Relaxed surfaces of AuThCu4 (F-43m)

Miller indices refer to the conventional cell with roughly a = 7.2 Å. A slab's termination, or an adsorbate's site, needn't be the most stable one. Unless it was free, the lattice is the bulk crystal's, which may come from another functional.

A (111) slab (4 Au, 16 Cu and 4 Th atoms), relaxed in r2SCAN with the first 8 atoms held:
24
Lattice="5.0985 0 0 -2.5493 4.4154 0 0 0 30.7176" pbc="T T F"
Th 0 0 13.541
Cu 2.549 1.472 14.083
Au 0 2.944 14.582
Cu 1.292 0.746 16.136
Cu 3.807 0.746 16.136
Cu 2.549 2.924 16.136
Th 0 2.944 17.704
Cu 0 0 18.245
Cu 0 1.462 7.837
Cu -1.283 3.684 7.837
Cu 1.283 3.684 7.837
Th 2.549 1.472 9.362
Cu 0 2.944 9.93
Au 0 0 10.48
Cu -1.263 2.214 11.96
Cu 1.263 2.214 11.96
Cu 0 4.402 11.96
Au 2.549 1.472 18.85
Cu 0 1.465 20.274
Cu -1.28 3.683 20.274
Cu 1.28 3.683 20.274
Th 2.549 1.472 22.007
Cu 0 2.944 22.328
Au 0 0 22.617

A (111) slab (4 Au, 16 Cu and 4 Th atoms), relaxed in r2SCAN with the first 8 atoms held:
24
Lattice="5.0985 0 0 -2.5493 4.4154 0 0 0 30.7035" pbc="T T F"
Cu 2.549 1.472 12.514
Au 0 2.944 13.014
Cu 1.292 0.746 14.568
Cu 3.807 0.746 14.568
Cu 2.549 2.924 14.568
Th 0 2.944 16.136
Cu 0 0 16.677
Au 2.549 1.472 17.177
Th 2.549 1.472 7.896
Cu 0 2.944 8.408
Au 0 0 8.83
Cu -1.264 2.214 10.422
Cu 1.264 2.214 10.422
Cu 0 4.403 10.422
Th 0 0 11.995
Cu 0 1.449 18.725
Cu -1.294 3.691 18.725
Cu 1.294 3.691 18.725
Th 2.549 1.472 20.302
Cu 0 2.944 20.791
Au 0 0 21.639
Cu 2.549 0.01 22.772
Cu 1.283 2.203 22.772
Cu 3.816 2.203 22.772

A (100) slab (8 Au, 32 Cu and 8 Th atoms), relaxed in r2SCAN with the first 20 atoms held:
48
Lattice="5.0985 0 0 0 10.197 0 0 0 30.0408" pbc="T T F"
Th 2.549 0 12.304
Th 2.549 5.099 12.304
Cu 0 1.292 13.193
Cu 0 3.807 13.193
Cu 0 6.39 13.193
Cu 0 8.905 13.193
Au 2.549 2.549 14.107
Au 2.549 7.648 14.107
Cu 1.292 0 15.02
Cu 3.807 0 15.02
Cu 1.292 5.099 15.02
Cu 3.807 5.099 15.02
Th 0 2.549 15.909
Th 0 7.648 15.909
Cu 2.549 1.257 16.799
Cu 2.549 3.841 16.799
Cu 2.549 6.356 16.799
Cu 2.549 8.94 16.799
Au 0 0 17.712
Au 0 5.099 17.712
Cu 1.261 5.099 7.985
Cu 3.837 5.099 7.985
Th 0 2.539 8.733
Th 0 7.658 8.733
Cu 2.549 1.223 9.623
Cu 2.549 3.734 9.564
Cu 2.549 6.463 9.564
Cu 2.549 8.974 9.623
Au 0 0 10.422
Au 0 5.099 10.522
Cu 1.244 2.555 11.406
Cu 3.855 2.555 11.406
Cu 1.244 7.642 11.406
Cu 3.855 7.642 11.406
Cu 1.243 2.577 18.607
Cu 3.855 2.577 18.607
Cu 1.243 7.62 18.607
Cu 3.855 7.62 18.607
Th 2.549 0 19.445
Th 2.549 5.099 19.629
Cu 0 3.822 20.425
Cu 0 6.375 20.425
Cu 0 1.392 20.482
Cu 0 8.805 20.482
Au 2.549 2.391 21.126
Au 2.549 7.806 21.126
Cu 1.309 0 22.027
Cu 3.79 0 22.027

A (311) slab (5 Au, 20 Cu and 5 Th atoms), relaxed in r2SCAN with the first 11 atoms held:
30
Lattice="5.0985 0 0 -2.5493 8.4549 0 0 0 25.6785" pbc="T T F"
Cu 2.549 5.36 11.346
Au 2.549 0.769 12.158
Cu 1.292 3.464 12.419
Cu 3.807 3.464 12.419
Cu 2.549 7.697 12.448
Th 0 6.149 12.702
Cu 0 1.516 13.52
Au 2.549 5.38 14.332
Cu 0 3.854 14.622
Cu -1.292 8.076 14.593
Cu 1.292 8.076 14.593
Au 2.549 8.436 8.092
Cu 1.241 2.598 8.151
Cu 3.857 2.598 8.151
Cu 0 6.974 8.215
Th 2.549 5.343 8.299
Cu 2.549 0.748 9.11
Au 0 4.687 9.901
Cu 2.549 3.142 10.26
Cu -1.268 7.282 10.277
Cu 1.268 7.282 10.277
Th 0 1.576 10.555
Th 2.549 2.312 14.884
Cu 0 6.096 15.792
Au 0 1.495 16.489
Cu 0 8.412 16.724
Cu -1.255 4.175 16.793
Cu 1.255 4.175 16.793
Th 2.549 6.871 17.008
Cu 2.549 2.218 17.625

A (110) slab (5 Au, 20 Cu and 5 Th atoms), relaxed in r2SCAN:
30
Lattice="5.0985 0 0 0 7.2104 0 0 0 28.4008" pbc="T T F"
Cu 0 2.731 8.061
Th 2.549 1.747 9.025
Cu 1.266 4.629 9.067
Cu 3.832 4.629 9.067
Au 0 0.028 9.255
Cu 2.549 6.331 10.288
Cu 0 2.683 10.452
Cu 1.285 0.905 11.642
Cu 3.814 0.905 11.642
Au 2.549 3.523 11.618
Th 0 5.383 11.644
Cu 0 2.647 12.928
Cu 2.549 6.252 12.925
Th 2.549 1.784 14.2
Cu 1.29 4.503 14.2
Cu 3.808 4.503 14.2
Au 0 7.169 14.2
Cu 0 2.647 15.472
Cu 2.549 6.252 15.476
Cu 1.285 0.905 16.758
Cu 3.814 0.905 16.758
Au 2.549 3.523 16.783
Th 0 5.383 16.757
Cu 0 2.683 17.949
Cu 2.549 6.331 18.112
Au 0 0.028 19.146
Cu 1.266 4.629 19.334
Cu 3.832 4.629 19.334
Th 2.549 1.747 19.376
Cu 0 2.731 20.34

A (211) slab (7 Au, 28 Cu and 7 Th atoms), relaxed in r2SCAN with the first 18 atoms held:
42
Lattice="5.0985 0 0 0 12.4888 0 0 0 25.2167" pbc="T T F"
Cu 1.292 6.772 10.754
Cu 3.807 6.772 10.754
Au 0 0 11.5
Cu 0 4.662 11.5
Th 0 9.367 11.5
Cu 2.549 10.935 11.519
Cu 1.257 2.609 12.225
Cu 3.841 2.609 12.225
Cu 2.549 0.499 12.971
Th 2.549 5.204 12.971
Cu 0 6.772 12.991
Au 2.549 8.326 12.971
Cu 1.292 10.935 13.697
Cu 3.807 10.935 13.697
Th 0 1.041 14.443
Au 0 4.163 14.443
Cu 0 8.825 14.443
Cu 2.549 2.609 14.463
Cu 1.3 2.561 7.981
Cu 3.799 2.561 7.981
Th 0 5.196 8.516
Cu 0 0.481 8.611
Cu 2.549 6.823 8.671
Au 0 8.266 8.796
Cu 1.241 10.854 9.215
Cu 3.857 10.854 9.215
Cu 2.549 8.885 9.911
Th 2.549 0.987 10.034
Au 2.549 4.231 9.969
Cu 0 2.643 10.095
Cu 1.27 6.715 15.124
Cu 3.829 6.715 15.124
Au 2.549 0.033 15.93
Cu 0 10.88 15.9
Cu 2.549 4.571 16.003
Th 2.549 9.416 16.042
Cu 1.301 2.515 16.661
Cu 3.797 2.515 16.661
Cu 0 0.458 17.143
Au 0 8.068 17.101
Th 0 5.086 17.343
Cu 2.549 6.723 17.262

A (331) slab (7 Au, 28 Cu and 7 Th atoms), relaxed in r2SCAN with the first 14 atoms held:
42
Lattice="5.0985 0 0 2.5493 11.112 0 0 0 26.5985" pbc="T T F"
Cu 5.099 3.493 11.311
Au 5.099 8.188 11.532
Cu 1.292 5.568 12.149
Cu 3.807 5.568 12.149
Cu 5.099 11.104 12.172
Th 2.549 2.924 12.773
Cu 2.549 7.587 12.965
Au 5.099 1.17 13.186
Cu 5.099 4.086 13.826
Cu 3.841 9.662 13.804
Cu 6.356 9.662 13.804
Th 5.099 7.018 14.427
Cu 2.549 0.569 14.619
Au 2.549 5.264 14.84
Th 2.549 1.768 7.919
Cu 2.549 6.491 8.236
Au 5.099 0.101 8.457
Cu 3.81 8.586 8.787
Cu 6.387 8.586 8.787
Cu 5.099 2.825 8.91
Th 5.099 5.834 9.431
Cu 5.099 10.533 9.558
Au 2.549 4.081 9.788
Cu 1.289 1.475 10.546
Cu 3.809 1.475 10.546
Cu 2.549 7.032 10.576
Th 2.549 9.931 11.13
Cu 1.273 2.674 15.433
Cu 3.826 2.674 15.433
Cu 2.549 8.143 15.498
Th 2.549 11.079 16.054
Cu 5.099 4.692 16.224
Au 5.099 9.218 16.723
Cu 2.549 1.267 17.095
Cu 3.808 6.788 17.196
Cu 6.389 6.788 17.196
Th 2.549 4.078 17.79
Cu 2.549 8.834 17.914
Au 5.099 2.366 17.963
Cu 5.099 5.193 18.593
Cu 3.8 10.944 18.562
Cu 6.397 10.944 18.562

A (210) slab (7 Au, 28 Cu and 7 Th atoms), relaxed in r2SCAN with the first 16 atoms held:
42
Lattice="7.2104 0 0 -3.6052 8.0615 0 0 0 26.9279" pbc="T T F"
Au 3.605 3.225 11.443
Cu -2.692 6.041 11.83
Cu 6.297 1.999 11.852
Th 1.803 0.806 12.249
Cu 2.692 7.675 12.647
Cu 0.914 3.633 12.669
Au 0 6.449 13.055
Cu 4.519 1.204 13.442
Cu 2.692 5.224 13.464
Th -1.803 4.031 13.862
Cu 2.692 2.838 14.259
Cu -2.692 6.858 14.281
Au 0 1.612 14.668
Cu 2.692 0.387 15.076
Cu 0.914 4.428 15.054
Th 1.803 7.255 15.474
Cu 2.567 6.064 8.072
Au 0.017 4.922 8.514
Cu 2.613 3.656 8.734
Cu 0.816 7.632 8.732
Th 5.341 2.401 9.012
Cu 2.612 1.226 9.412
Cu 4.509 5.246 9.363
Au 7.194 0.029 9.875
Cu -1.058 6.892 10.138
Cu 0.806 2.741 10.156
Th 1.805 5.653 10.697
Cu -0.979 4.427 11.029
Cu 4.496 0.453 11.058
Cu 4.528 1.999 15.843
Cu -0.952 6.035 15.861
Au 3.605 4.809 16.344
Cu -2.689 7.628 16.607
Cu -0.855 3.589 16.738
Th 1.799 2.463 17.157
Cu 0.865 5.3 17.459
Cu 6.282 1.173 17.583
Au 3.596 0.005 17.823
Cu 4.565 2.736 18.127
Cu 2.629 6.818 18.198
Th -1.763 5.578 18.615
Cu 0.981 0.21 18.893
